Relaxed structures: amorphous SiO2/HfO2 with an oxide layer of 75% Sc and 25% Ce

Each slab has the added oxide between SiO2 below and HfO2 above. Learned potentials melted, quenched and relaxed it. DFT then relaxed only its middle, for up to 12 steps.

A slab (Ce2Hf24O109Sc6Si24), relaxed in r2SCAN:
165
Lattice="10.5 0 0 0 10.5 0 0 0 29" pbc="T T F"
O 7.487 4.775 5.228
O 4.785 4.361 5.337
O 6.222 2.207 5.5
O 2.153 3.563 5.697
O 9.976 4.324 5.661
O 9.567 6.902 5.693
Si 6.265 3.812 5.786
O 1.538 8.068 5.913
O 0.274 1.742 5.987
Si 8.825 5.439 5.991
O 9.984 9.557 6.082
O 6.051 10.086 6.06
O 8.296 1.01 6.154
Si 0.625 3.317 6.231
Si 3.409 4.463 6.22
O 2.889 5.972 6.242
O 4.306 8.141 6.317
Si 10.488 8.053 6.431
Si 6.728 1.001 6.484
Si 9.77 0.587 6.574
Si 2.859 7.511 6.681
Si 5.507 8.925 7.063
O 6.395 3.799 7.407
O 8.242 5.737 7.477
O 6.797 7.999 7.501
O 0.604 3.731 7.785
O 3.838 4.085 7.754
O 6.477 1.127 8.112
O 0.049 7.833 8.083
O 9.853 0.628 8.181
Si 7.15 6.618 8.294
O 2.609 7.785 8.265
Si 5.287 4.387 8.416
O 4.895 9.647 8.381
O 5.663 5.964 8.482
Si 1.281 8.194 9.074
Si 5.904 0.105 9.244
O 1.393 9.806 9.31
Si 0.187 3.414 9.354
Si 0.317 0.504 9.47
O 0.93 1.982 9.733
O 9.093 3.22 9.713
O 7.827 6.857 9.704
O 7.009 9.57 9.879
O 5.462 3.928 9.981
O 0.806 4.655 10.216
O 5.679 1.152 10.448
O 1.063 7.33 10.406
O 9.864 0.007 10.672
Ce 7.356 2.491 10.89
Si 0.58 5.968 11.157
Si 8.042 6.619 11.26
O 9.505 6.06 11.538
Si 6.958 9.355 11.491
Sc 4.941 5.132 11.726
O 4.271 6.928 11.791
O 6.935 5.633 11.909
O 7.809 8.057 11.982
O 5.441 9.282 11.97
O 7.769 0.101 12.149
Si 9.411 0.317 12.172
O 1.385 5.873 12.522
O 9.456 1.878 12.555
Si 4.451 8.234 12.742
O 6.8 2.82 12.848
O 3.155 9.038 13.216
O 10.174 10.032 13.358
O 5.125 4.827 13.648
Sc 6.63 6.136 14.027
O 5.352 7.731 14.048
Si 1.381 6.007 14.168
Si 7.159 3.036 14.433
O 7.998 4.476 14.446
Sc 1.672 9.477 14.39
Sc 9.946 1.316 14.537
O 1.39 1.341 14.563
O 2.626 5.105 14.577
O 1.3 7.563 14.644
O 0.005 5.261 14.694
O 8.405 6.96 14.941
O 8.083 1.889 15.128
Si 9.05 5.482 15.313
O 5.893 2.925 15.428
Hf 4.253 4.432 15.549
O 3.243 2.749 15.823
Sc 8.572 8.911 15.849
Si 2.294 1.485 15.894
O 6.09 5.766 15.965
O 9.957 10.373 15.963
O 2.953 10.461 15.963
O 6.807 9.8 16.081
Ce 5.003 7.826 16.343
O 3.605 6.255 16.559
Hf 6.709 1.27 16.846
O 8.905 5.121 16.854
O 1.487 1.468 17.363
O 9.022 8.692 17.721
O 4.965 1.319 17.843
O 7.337 3.116 17.802
O 4.68 4.23 17.823
O 4.468 9.156 17.868
Hf 6.743 5.098 17.979
Hf 10.156 0.028 18.087
O 8.202 0.81 18.094
O 1.361 4.196 18.083
O 1.276 6.685 18.062
O 1.427 9.486 18.125
Hf 3.137 0.167 18.23
O 5.567 6.856 18.318
Hf 2.931 5.466 18.38
Sc 10.137 5.522 18.547
O 8.058 6.25 18.906
O 10.208 1.603 19.391
Hf 4.903 2.773 19.487
Hf 1.304 2.851 19.524
O 3.04 1.69 19.555
Hf 8.176 2.421 19.57
Hf 1.353 8.04 19.558
Hf 8.48 8.061 19.597
Hf 4.827 8.192 19.631
O 3.163 6.939 19.734
O 6.483 4.248 19.911
O 6.479 1.64 20.047
O 10.015 4.071 19.973
O 3.131 4.178 20.017
O 10.191 6.955 19.984
O 6.654 8.995 19.985
O 3.178 9.507 20.009
O 10.059 9.483 19.958
O 1.346 3.011 21.669
O 4.848 3.007 21.668
O 8.343 3.009 21.666
O 1.35 8.26 21.673
O 4.844 8.259 21.667
O 8.345 8.258 21.67
O 1.346 0.288 21.865
O 4.844 0.287 21.866
O 8.345 0.285 21.864
O 1.347 5.538 21.864
O 4.846 5.536 21.861
O 8.347 5.537 21.864
Hf 3.096 4.424 22.15
Hf 6.595 4.424 22.15
Hf 10.095 4.426 22.151
Hf 3.095 9.673 22.155
Hf 6.594 9.674 22.152
Hf 10.096 9.675 22.154
Hf 1.346 1.761 23.254
Hf 4.845 1.761 23.255
Hf 8.345 1.762 23.252
Hf 1.348 7.01 23.256
Hf 4.846 7.01 23.252
Hf 8.346 7.01 23.255
O 3.097 3.056 23.626
O 6.596 3.058 23.628
O 10.093 3.057 23.625
O 3.099 8.306 23.632
O 6.593 8.307 23.626
O 10.095 8.306 23.63
O 3.094 0.614 23.681
O 6.596 0.616 23.676
O 10.095 0.616 23.679
O 3.097 5.863 23.677
O 6.596 5.865 23.676
O 10.097 5.865 23.678

A slab (Ce2Hf24O109Sc6Si24), relaxed in r2SCAN:
165
Lattice="10.5 0 0 0 10.5 0 0 0 29" pbc="T T F"
O 8.751 1.072 5.28
O 0.899 1.515 5.396
O 9.747 3.645 5.487
O 7.981 8.925 5.557
O 6.188 0.344 5.757
O 3.649 1.097 5.811
O 9.071 6.394 5.764
Si 9.928 2.061 5.867
Si 7.746 10.481 5.997
O 7.373 4.471 6.136
Si 8.949 4.845 6.269
Si 2.13 1.106 6.395
Si 8.864 7.868 6.439
O 10.311 8.581 6.518
Si 5.07 1.144 6.61
O 5.533 2.681 6.776
O 1.906 10.106 6.971
Si 6.373 3.944 7.286
O 9.815 1.931 7.496
O 2.064 2.247 7.528
O 8.029 0.079 7.603
O 5.334 5.141 7.627
Si 0.784 9.171 7.655
O 9.45 4.824 7.826
O 8.181 7.773 7.924
O 4.922 0.519 8.11
O 1.421 7.861 8.34
Si 9.256 0.728 8.435
O 7.304 3.575 8.58
O 10.433 10.126 8.667
O 3.167 4.187 8.777
Si 4.35 5.271 8.896
Si 2.384 2.801 8.992
O 3.718 6.763 8.975
Si 8.496 4.57 9.123
Si 7.853 7.543 9.491
Si 4.731 1.037 9.642
Si 2.451 7.586 9.552
O 7.871 5.937 9.727
O 3.264 1.702 9.794
O 1.012 2.877 9.843
O 9.109 1.432 9.878
O 6.468 8.161 10.021
O 5.742 2.229 10.101
O 5.184 4.879 10.224
O 2.771 9.015 10.158
O 9.349 4 10.38
O 9.037 8.13 10.45
Si 10.101 2.547 10.563
O 5.011 10.293 10.586
O 1.83 6.732 10.819
Si 5.668 3.555 11.027
Si 5.559 8.899 11.185
O 7.077 3.928 11.741
O 0.579 9.229 11.847
O 4.479 7.97 11.897
Si 9.764 8.335 11.861
O 10.233 2.174 12.11
Sc 2.634 8.658 12.064
O 4.665 3.282 12.224
Sc 1.386 5.588 12.363
O 6.478 9.435 12.403
O 10.027 6.879 12.628
O 2.255 3.927 12.807
O 2.555 0.079 12.918
O 8.891 9.199 12.96
Ce 8.086 5.167 13.053
Ce 0.232 0.481 13.393
Si 3.673 3.533 13.449
O 7.354 7.132 13.442
Si 7.39 8.772 13.531
O 2.168 6.883 13.705
O 10.383 4.891 14.097
Si 3.281 0.608 14.267
O 3.789 2.135 14.266
O 4.135 4.72 14.451
Hf 0.107 7.093 14.732
O 0.443 9.027 14.71
O 9.379 1.026 14.849
O 7.49 4.224 14.812
O 4.361 10.072 14.792
O 7.176 9.439 14.98
O 1.999 0.694 15.307
Hf 3.438 6.303 15.362
Si 0.373 4.365 15.591
O 1.378 3.169 15.828
O 1.277 5.767 15.931
O 9.134 6.9 15.938
O 5.149 7.186 15.855
Hf 8.003 0.395 16.125
Si 7.878 3.854 16.331
O 9.521 3.989 16.443
O 2.705 8.013 16.411
Sc 4.898 9.16 16.416
Sc 1.397 9.531 16.353
O 7.324 2.35 16.733
Hf 2.144 1.932 17.209
O 6.348 10.409 17.332
O 7.229 4.917 17.43
O 3.636 0.257 17.55
O 3.603 5.636 17.493
O 8.86 9.927 17.532
O 0.794 0.486 17.618
O 3.913 2.88 17.582
O 0.336 8.235 17.575
Sc 5.604 6.614 17.816
Sc 5.376 1.562 18.04
Hf 9.101 7.071 18.027
Hf 1.93 6.883 18.125
O 0.22 5.762 18.174
O 7.17 7.781 18.182
O 4.563 8.262 18.352
O 1.694 3.182 18.773
Hf 3.783 4.266 19.134
Hf 7.495 9.621 19.149
O 8.96 3.113 19.179
Hf 0.16 9.819 19.212
O 5.619 3.027 19.394
Hf 7.302 4.138 19.387
Hf 0.074 4.199 19.373
O 1.998 8.427 19.381
Hf 3.589 9.706 19.351
O 5.441 5.561 19.593
O 9.18 8.384 19.57
O 5.513 0.225 19.706
O 2.209 5.59 19.749
O 8.79 5.66 19.716
O 1.988 0.427 19.828
O 8.978 0.409 19.811
O 0.255 4.466 21.401
O 3.746 4.458 21.398
O 7.248 4.46 21.396
O 0.247 9.715 21.395
O 3.748 9.71 21.393
O 7.252 9.709 21.394
O 0.25 1.743 21.587
O 3.749 1.736 21.59
O 7.251 1.736 21.59
O 0.251 6.991 21.589
O 3.749 6.985 21.592
O 7.251 6.986 21.59
Hf 1.998 0.625 21.876
Hf 5.499 0.623 21.877
Hf 9.002 0.624 21.879
Hf 1.999 5.873 21.884
Hf 5.5 5.872 21.881
Hf 9.002 5.874 21.88
Hf 0.251 3.209 22.982
Hf 3.749 3.208 22.981
Hf 7.25 3.207 22.979
Hf 0.251 8.461 22.98
Hf 3.751 8.459 22.978
Hf 7.252 8.459 22.979
O 1.998 9.754 23.348
O 1.998 2.059 23.405
O 5.5 2.059 23.404
O 9.002 2.06 23.407
O 2 4.502 23.36
O 5.498 4.5 23.354
O 8.997 4.501 23.351
O 2 7.313 23.408
O 5.501 7.31 23.404
O 9.002 7.31 23.407
O 5.5 9.751 23.35
O 8.998 9.752 23.354

A slab (Ce2Hf24O109Sc6Si24), relaxed in r2SCAN:
165
Lattice="10.5 0 0 0 10.5 0 0 0 30" pbc="T T F"
O 8.5 3.417 5.482
O 6.526 1.433 6
Si 7.221 2.867 6.401
O 3.839 0.305 6.57
O 5.876 3.805 6.614
Si 9.366 3.855 6.871
Si 5.399 0.698 6.966
O 9.153 5.465 7.024
O 0.466 3.497 7.091
O 6.089 9.77 7.234
O 1.533 9.385 7.421
Si 2.679 0.043 7.717
O 3.312 3.668 7.714
O 8.234 2.994 7.754
O 7.688 7.738 7.812
O 1.906 1.447 7.949
Si 4.943 3.433 7.925
Si 1.785 3.06 8.016
Si 8.811 6.591 8.144
O 5.182 1.82 8.157
O 10.291 7.312 8.337
Si 6.584 8.789 8.401
Si 1.046 8.331 8.6
O 2.461 7.602 9.043
O 5.242 8.067 9.024
O 5.672 4.279 9.104
O 3.459 9.999 9.063
O 8.081 5.749 9.342
O 1.367 3.552 9.513
O 7.314 9.8 9.45
Si 3.756 8.474 9.595
O 0.505 9.265 9.814
Si 6.855 4.888 10.019
O 7.598 3.693 10.851
Si 7.472 10.387 10.914
O 9.042 0.134 11.055
O 6.313 5.955 11.108
Si 10.066 9.371 11.102
Si 1.465 3.378 11.173
O 9.255 7.986 11.201
O 3.854 8.4 11.196
O 6.69 1.236 11.292
O 2.954 3.628 11.728
O 1.012 1.906 11.751
O 6.883 9.12 11.794
Si 6.848 2.718 11.928
O 0.549 4.55 11.894
O 2.857 0.074 12.21
O 5.414 3.353 12.18
Ce 7.838 6.83 12.27
O 0.464 9.774 12.359
Si 1.389 0.576 12.633
Si 3.547 9.161 12.602
Si 4.027 3.613 12.959
O 7.679 2.751 13.32
Si 0.185 5.114 13.381
O 9.78 6.482 13.415
Si 6.45 9.373 13.363
O 4.893 9.667 13.36
O 2.801 8.173 13.62
O 4.019 4.969 13.817
O 3.79 2.262 13.883
O 7.411 10.486 13.876
O 7.343 5.335 14.018
O 6.796 7.916 14.008
O 9.761 3.995 14.12
O 1.304 0.727 14.246
Si 8.143 3.963 14.303
O 1.296 5.563 14.444
Sc 3.07 6.51 14.667
O 10.248 9.113 15.073
Si 4.333 1.632 15.271
Si 0.383 0.055 15.418
Sc 10.467 7.234 15.392
O 5.936 1.791 15.463
Sc 7.724 0.681 15.647
O 9.724 1.168 15.661
O 3.877 0.209 15.84
O 7.991 3.624 15.877
O 4.494 7.619 15.904
Ce 6.452 6.773 15.957
O 1.765 7.434 16.166
O 3.902 2.811 16.395
Sc 3.007 9.008 16.451
O 8.505 6.353 16.703
O 1.214 3.019 16.768
O 1.302 10.369 16.779
Sc 9.692 2.773 16.901
O 5.294 5.111 16.877
O 7.867 9.723 16.909
Sc 6.24 3.152 16.968
Si 2.645 2.861 17.384
O 7.88 1.815 17.465
O 2.861 1.579 18.463
O 2.885 4.055 18.525
O 6.451 6.937 18.453
Hf 8.291 0.14 18.603
O 10.099 1.499 18.564
O 5.614 2.044 18.553
O 9.875 4.181 18.599
O 3.102 9.442 18.582
Hf 8.358 5.745 18.667
O 3.032 6.585 18.726
O 10.215 6.735 18.678
O 10.03 9.468 18.742
O 6.753 4.344 18.754
Hf 1.155 0.209 18.88
Hf 4.878 5.597 18.863
O 6.348 9.858 18.957
Hf 4.636 0.369 19.141
Hf 1.284 5.596 19.107
O 8.097 1.716 20.193
Hf 9.839 2.837 20.212
Hf 6.496 2.948 20.232
O 8.241 7.014 20.246
Hf 3.056 8.083 20.231
Hf 10.009 8.141 20.238
Hf 6.528 8.237 20.193
Hf 2.926 2.838 20.326
O 1.227 1.724 20.415
O 4.847 7.024 20.4
O 4.694 4.282 20.531
O 1.25 4.28 20.648
O 1.307 6.971 20.563
O 1.32 9.504 20.596
O 8.277 9.48 20.646
O 4.535 1.645 20.689
O 8.285 4.223 20.727
O 4.625 9.505 20.717
O 2.979 3.118 22.343
O 6.476 3.122 22.346
O 9.982 3.126 22.341
O 2.981 8.37 22.334
O 6.48 8.373 22.338
O 9.98 8.375 22.342
O 2.982 0.396 22.537
O 6.482 0.401 22.531
O 9.982 0.402 22.529
O 2.98 5.644 22.53
O 6.481 5.648 22.533
O 9.979 5.652 22.54
Hf 1.227 4.533 22.825
Hf 4.73 4.529 22.824
Hf 8.231 4.536 22.827
Hf 1.23 9.784 22.82
Hf 4.732 9.783 22.82
Hf 8.232 9.784 22.821
Hf 2.981 1.867 23.927
Hf 6.481 1.867 23.927
Hf 9.982 1.869 23.923
Hf 2.981 7.117 23.918
Hf 6.481 7.12 23.922
Hf 9.981 7.122 23.927
O 1.229 0.718 24.349
O 4.734 0.72 24.348
O 8.232 0.719 24.349
O 1.227 3.161 24.299
O 4.726 3.162 24.303
O 8.233 3.16 24.297
O 4.731 5.971 24.344
O 1.233 8.412 24.293
O 4.73 8.412 24.292
O 8.23 8.414 24.295
O 1.233 5.971 24.351
O 8.228 5.972 24.355

A slab (Ce2Hf24O109Sc6Si24), relaxed in r2SCAN:
165
Lattice="10.5 0 0 0 10.5 0 0 0 29" pbc="T T F"
O 8.848 3.365 5.447
O 1.021 2.878 5.467
O 9.662 0.844 5.597
O 3.728 3.622 5.632
O 8.934 8.699 5.594
O 1.872 5.429 5.653
O 8.555 5.945 5.676
O 5.6 1.878 5.935
O 6.349 4.383 5.928
Si 10.038 2.383 5.986
Si 2.183 3.877 6.062
Si 7.954 4.515 6.193
O 3.03 7.819 6.281
Si 8.817 10.15 6.329
Si 5.149 3.364 6.38
Si 9.135 7.288 6.395
O 4.617 9.996 6.449
O 7.244 10.468 6.445
Si 1.817 6.752 6.609
O 0.26 7.228 6.573
Si 5.798 0.552 6.825
Si 4.233 8.568 7.115
O 5.679 7.827 7.311
O 10.024 2.492 7.614
O 2.139 3.711 7.683
O 8.171 4.303 7.808
O 8.223 7.359 7.754
O 9.385 9.998 7.83
O 4.959 3.397 8.008
O 2.187 6.271 8.12
O 5.723 0.973 8.407
Si 6.803 7.678 8.48
Si 9.48 3.697 8.556
O 3.749 8.803 8.63
O 1.15 9.013 8.627
O 0.044 4.913 8.659
Si 1.66 4.864 8.715
Si 10.202 9.527 9.111
Si 5.366 2.343 9.16
O 6.312 6.458 9.444
O 7.033 8.948 9.451
Si 2.461 8.942 9.624
O 10.497 0.449 9.874
O 2.581 4.51 9.986
O 6.602 2.752 10.055
O 9.093 3.31 10.059
O 4.167 2.035 10.207
O 9.462 8.626 10.227
O 2.569 0.08 10.357
Si 7.936 8.807 10.803
Si 1.097 0.791 10.963
O 1.467 2.318 10.991
Si 7.753 3.382 10.971
Si 6.476 6.261 11.047
O 2.106 8.194 10.98
O 5.082 10.028 11.001
Si 4.022 0.697 11.098
Si 2.155 3.739 11.339
O 7.211 4.868 11.35
O 7.547 7.399 11.547
O 0.899 4.69 11.738
O 5.057 6.486 11.812
O 7.746 9.973 11.883
O 8.04 2.581 12.32
O 0.809 0.108 12.376
O 3.229 3.646 12.511
O 3.984 0.969 12.707
Sc 5.561 9.875 12.909
Si 1.18 5.531 13.06
O 2.588 6.402 13.061
O 0.084 6.718 13.113
Si 4.165 6.913 13.122
Ce 1.313 8.656 13.164
O 3.961 8.53 13.275
Sc 8.457 10.252 13.768
O 6.915 8.545 13.946
Sc 4.102 2.69 14.013
O 6.655 0.799 14.136
O 9.836 8.86 14.056
Hf 7.798 2.969 14.244
O 5.855 3.506 14.22
O 1.02 4.507 14.258
O 8.23 4.847 14.291
Sc 8.832 6.748 14.26
O 4.901 6.341 14.422
O 9.382 1.426 14.667
O 1.728 10.091 15.227
Si 6.663 8.465 15.547
Sc 5.503 5.039 15.648
O 3.797 3.877 15.74
Hf 0.406 1.046 15.881
O 4.296 1.293 15.917
O 9.847 6.253 15.885
O 7.293 7.009 15.969
O 5.278 9.237 15.994
O 7.753 9.647 16.049
Sc 6.265 0.81 16.106
O 2.09 6.466 16.13
O 1.252 2.751 16.192
Hf 0.931 4.896 16.161
O 7.319 2.642 16.364
Hf 3.263 10.007 16.496
Hf 3.308 2.775 17.341
O 4.933 6.069 17.411
O 9.898 0.597 17.539
O 2.382 0.905 17.612
Hf 8.75 6.37 17.601
O 9.751 8.214 17.749
O 10.031 4.666 17.751
O 3.058 8.567 17.79
Hf 3.026 6.596 17.85
O 2.25 4.517 17.952
O 6.927 0.708 18.121
Hf 8.206 9.637 18.093
O 7.281 4.917 18.174
Hf 7.155 2.78 18.349
O 5.076 2.942 18.34
O 7.23 7.883 18.48
O 1.42 6.562 19.241
Ce 5.949 6.253 19.329
Hf 0.274 1.049 19.363
Hf 0.569 4.657 19.406
Hf 0.321 8.222 19.441
O 8.788 2.639 19.642
O 1.229 2.764 19.57
O 9.336 6.342 19.69
O 1.313 9.899 19.653
O 3.961 6.351 19.789
O 9.201 9.864 19.806
O 5.073 1.087 21.421
O 10.321 1.084 21.402
O 5.071 4.585 21.42
O 10.321 4.579 21.405
O 5.074 8.081 21.42
O 10.321 8.084 21.403
O 2.545 1.083 21.608
O 7.792 1.08 21.605
O 2.547 4.579 21.611
O 7.792 4.581 21.599
O 2.548 8.084 21.61
O 7.793 8.08 21.596
Hf 3.663 2.83 21.907
Hf 8.91 2.831 21.883
Hf 3.664 6.332 21.904
Hf 8.912 6.33 21.883
Hf 3.662 9.833 21.903
Hf 8.91 9.83 21.882
Hf 1.069 1.08 22.991
Hf 6.328 1.079 23.003
Hf 1.073 4.578 22.993
Hf 6.329 4.58 23
Hf 1.072 8.081 22.991
Hf 6.33 8.078 22.998
O 2.22 2.828 23.428
O 5.034 2.834 23.38
O 7.477 2.831 23.416
O 10.278 2.83 23.358
O 2.219 6.331 23.42
O 5.033 6.332 23.38
O 7.477 6.33 23.414
O 10.28 6.331 23.358
O 2.218 9.831 23.424
O 5.033 9.833 23.375
O 7.476 9.825 23.416
O 10.277 9.836 23.357

A slab (Ce2Hf24O109Sc6Si24), relaxed in r2SCAN:
165
Lattice="10.5 0 0 0 10.5 0 0 0 29" pbc="T T F"
O 0.058 4.29 5.262
O 0.013 8.662 5.254
O 8.322 10.027 5.333
O 9.067 2.102 5.371
O 1.52 6.485 5.505
O 8.272 7.332 5.528
O 2.605 4.09 5.627
O 2.578 8.879 5.594
O 6.614 1.457 5.652
O 8.034 4.657 5.724
Si 9.26 3.594 5.931
Si 9.034 8.709 5.904
Si 8.101 0.973 6.007
Si 1.323 4.971 6.002
Si 1.286 8.006 5.982
O 4.821 10.1 6.017
O 4.25 2.17 6.111
O 4.728 7.453 6.148
O 4.949 4.838 6.45
Si 3.943 8.838 6.444
Si 5.319 1.043 6.507
Si 3.852 3.66 6.54
Si 8.076 6.075 6.531
Si 5.199 6.271 7.154
O 6.773 6.34 7.415
O 9.481 3.463 7.548
O 9.126 8.83 7.528
O 8.233 0.871 7.63
O 1.112 4.947 7.63
O 9.29 6.03 7.613
O 1.049 8.034 7.595
O 3.565 8.89 8.023
O 5.707 0.946 8.097
O 3.523 3.583 8.1
Si 10.117 4.784 8.252
Si 10.39 8.672 8.531
O 4.507 6.543 8.601
Si 7.152 0.854 8.849
O 1.491 1.993 8.876
O 0.331 10.149 8.989
Si 3.535 7.694 9.217
Si 2.821 2.85 9.354
O 7.318 2.243 9.671
O 7.521 10.02 9.664
Si 0.604 0.977 9.815
O 10.463 5.137 9.788
O 2.172 6.959 9.778
O 10.194 7.744 9.799
O 3.721 1.716 10.168
Si 0.677 6.55 10.343
O 9.752 1.614 10.398
O 2.493 3.91 10.578
O 4.179 8.345 10.561
O 7.662 7.503 10.833
Si 8.33 2.239 10.924
Si 7.555 9.091 10.996
O 1.519 0.617 11.129
Si 3.037 1.064 11.49
O 8.742 3.696 11.523
O 6.202 9.569 11.752
O 0.378 6.555 11.907
Si 4.707 9.05 11.905
O 8.835 9.358 12.019
O 7.634 1.396 12.078
Si 2.336 3.811 12.198
O 3.777 10.348 12.216
Sc 8.957 7.182 12.296
O 2.87 2.254 12.63
O 0.76 3.626 12.59
Si 9.65 3.728 12.86
O 3.013 4.881 13.14
O 4.747 8.131 13.261
Sc 8.639 0.379 13.354
O 7.482 7.476 13.611
O 9.522 2.318 13.714
O 9.213 5.062 13.658
O 5.554 5.636 13.708
Si 5.973 7.183 13.909
O 0.016 10.383 14.379
Ce 1.079 1.795 14.575
Ce 4.043 5.178 15.077
O 7.995 10.138 15.118
O 9.69 7.419 15.223
O 2.663 3.103 15.31
O 5.288 0.123 15.387
O 5.631 7.427 15.506
O 5.471 3.433 15.635
O 0.31 3.838 15.627
Hf 9.603 5.465 15.609
O 2.633 0.213 15.71
Sc 4.249 1.769 15.804
Sc 4.207 8.98 15.821
Hf 9.685 9.267 15.793
O 2.907 7.263 15.877
Sc 6.885 0.242 16.71
O 8.098 5.045 16.825
O 0.496 1.48 16.955
Hf 1.502 3.631 17.247
O 0.661 8.837 17.23
O 8.033 2.076 17.344
O 2.854 5.147 17.313
O 5.468 5.353 17.294
O 0.321 5.79 17.312
Sc 6.6 7.064 17.337
Hf 6.619 3.594 17.359
O 5.935 9.075 17.431
O 5.502 1.716 17.465
O 3.006 2.093 17.523
Hf 1.892 7.121 17.611
O 8.789 10.041 17.624
Hf 1.898 0.136 17.661
O 3.241 8.998 17.797
O 8.454 7.282 18.238
O 10.367 3.527 18.517
Hf 9.559 1.641 18.556
Hf 4.231 5.355 18.953
Hf 9.367 5.491 18.985
O 5.428 7.106 18.997
Hf 9.665 8.78 19.035
Hf 4.33 1.945 19.091
O 5.459 3.622 19.195
Hf 4.787 8.983 19.166
O 0.367 10.448 19.22
O 2.805 0.666 19.42
O 2.856 3.74 19.523
O 7.808 4.197 19.462
O 2.76 6.679 19.49
O 0.323 7.244 19.463
O 5.592 0.311 19.586
O 8.475 1.314 20.313
O 0.511 1.946 20.633
O 0.215 5.085 20.695
O 3.431 9.211 20.688
O 8.515 6.217 20.788
O 8.687 9.048 20.844
O 5.098 5.431 20.905
O 6.002 8.806 20.986
Hf 1.891 0.255 21.186
Hf 1.605 3.6 21.15
Hf 6.59 3.913 21.171
Hf 7.032 0.151 21.253
O 5.895 1.991 21.326
Hf 1.497 6.862 21.408
O 1.039 8.831 21.522
O 2.918 2.151 21.677
Hf 7.169 7.335 21.933
Hf 9.589 1.836 22.096
O 8.223 3.331 22.218
O 2.533 5.057 22.157
Hf 9.378 5.144 22.313
Hf 4.377 8.971 22.389
O 7.1 5.407 22.62
O 3.081 7.385 22.615
Hf 9.762 9.115 22.555
O 0.41 0.387 22.706
O 0.185 3.525 22.739
Hf 4.388 5.644 22.72
O 8.412 0.293 22.762
Hf 4.504 1.741 22.759
O 10.461 6.804 22.799
O 3.182 0.033 22.919
O 5.696 0.052 22.879
O 4.835 3.692 23.234
O 5.466 7.357 23.152
O 8.228 8.093 23.326
